Relaxed crystal structures

Gd8Mg4Ni7 (Amm2), relaxed in r2SCAN:
{"group": "Amm2", "cell": {"a": 7.389, "b": 10.456, "c": 10.523}, "sites": [["Gd", "8f", 0.2507, 0.1712, 0], ["Gd", "4c", 0.2538, 0, 0.3317], ["Gd", "4c", 0.2503, 0, 0.6695], ["Mg", "4d", 0, 0.2565, 0.2545], ["Mg", "4e", 0.5, 0.2501, 0.2503], ["Ni", "2a", 0, 0, 0.8743], ["Ni", "2b", 0.5, 0, 0.1202], ["Ni", "2b", 0.5, 0, 0.8801], ["Ni", "4d", 0, 0.1252, 0.4968], ["Ni", "4e", 0.5, 0.1238, 0.4986]]}

Gd10Mg4Zn5 (I4/m), relaxed in r2SCAN:
{"group": "I4/m", "cell": {"a": 11.497, "c": 7.403}, "sites": [["Gd", "16i", 0.1942, 0.0955, 0.2369], ["Gd", "4d", 0, 0.5, 0.25], ["Mg", "8h", 0.4007, 0.2055, 0], ["Zn", "8h", 0.3099, 0.8877, 0], ["Zn", "2b", 0, 0, 0.5]]}

Gd2MgZn (Fm-3m), relaxed in r2SCAN:
{"group": "Fm-3m", "cell": {"a": 7.399}, "sites": [["Gd", "8c", 0.25, 0.25, 0.25], ["Mg", "4a", 0, 0, 0], ["Zn", "4b", 0.5, 0.5, 0.5]]}

Gd4Mg2Cu3 (Cmmm), relaxed in r2SCAN:
{"group": "Cmmm", "cell": {"a": 10.728, "b": 10.774, "c": 7.461}, "sites": [["Gd", "8n", 0, 0.1714, 0.248], ["Gd", "8o", 0.3289, 0, 0.2485], ["Mg", "4e", 0.25, 0.25, 0], ["Mg", "4f", 0.25, 0.25, 0.5], ["Cu", "4g", 0.1214, 0, 0], ["Cu", "4h", 0.1222, 0, 0.5], ["Cu", "4i", 0, 0.381, 0]]}

Gd8Mg5Ni4 (P2/m), relaxed in r2SCAN:
{"group": "P2/m", "cell": {"a": 7.44, "b": 7.383, "c": 8.192, "beta": 107.34}, "sites": [["Gd", "4o", 0.4157, 0.2403, 0.2675], ["Gd", "4o", 0.1078, 0.253, 0.8241], ["Ni", "2n", 0.1631, 0.5, 0.1092], ["Ni", "2m", 0.1374, 0, 0.1246], ["Mg", "2n", 0.2092, 0.5, 0.4896], ["Mg", "2m", 0.2005, 0, 0.4861], ["Mg", "1e", 0.5, 0.5, 0]]}

Gd4Mg2Pd3 (Cmmm), relaxed in r2SCAN:
{"group": "Cmmm", "cell": {"a": 10.758, "b": 10.805, "c": 7.66}, "sites": [["Gd", "8n", 0, 0.1695, 0.25], ["Gd", "8o", 0.33, 0, 0.2475], ["Mg", "4e", 0.25, 0.25, 0], ["Mg", "4f", 0.25, 0.25, 0.5], ["Pd", "4g", 0.1315, 0, 0], ["Pd", "4h", 0.1344, 0, 0.5], ["Pd", "4i", 0, 0.3688, 0]]}

La3Gd5Mg4Ni6 (Cm), relaxed in r2SCAN:
{"group": "Cm", "cell": {"a": 10.492, "b": 10.776, "c": 7.482, "beta": 89.59}, "sites": [["Gd", "4b", 0, 0.1655, 0.246], ["Gd", "4b", 0.0008, 0.1657, 0.7563], ["La", "2a", 0.3229, 0, 0.2443], ["La", "2a", 0.6705, 0, 0.2479], ["La", "2a", 0.3343, 0, 0.7508], ["Gd", "2a", 0.6827, 0, 0.7611], ["Mg", "4b", 0.2499, 0.2515, -0.0026], ["Mg", "4b", 0.2481, 0.2537, 0.5051], ["Ni", "2a", 0.1229, 0, -0.0017], ["Ni", "2a", 0.8794, 0, 0.0024], ["Ni", "2a", 0.1254, 0, 0.5034], ["Ni", "2a", 0.8755, 0, 0.5], ["Ni", "4b", 0.003, 0.3765, -0.0027]]}

LaGd3Mg2Ni3 (Amm2), relaxed in r2SCAN:
{"group": "Amm2", "cell": {"a": 7.467, "b": 10.708, "c": 10.439}, "sites": [["La", "4c", 0.2479, 0, 0], ["Gd", "4c", 0.2428, 0, 0.3474], ["Gd", "8f", 0.2455, 0.166, 0.6691], ["Mg", "4d", 0, 0.2467, 0.418], ["Mg", "4e", 0.5, 0.2427, 0.4139], ["Ni", "2a", 0, 0, 0.5488], ["Ni", "2a", 0, 0, 0.7933], ["Ni", "2b", 0.5, 0, 0.5444], ["Ni", "2b", 0.5, 0, 0.7949], ["Ni", "4d", 0, 0.1217, 0.1746]]}

Gd4Mg2Ni2Ag (Cmmm), relaxed in r2SCAN:
{"group": "Cmmm", "cell": {"a": 10.717, "b": 10.594, "c": 7.743}, "sites": [["Gd", "8n", 0, 0.1725, 0.2258], ["Gd", "8o", 0.3318, 0, 0.2252], ["Mg", "4e", 0.25, 0.25, 0], ["Mg", "4f", 0.25, 0.25, 0.5], ["Ni", "4g", 0.1242, 0, 0], ["Ag", "4h", 0.1328, 0, 0.5], ["Ni", "4i", 0, 0.3768, 0]]}
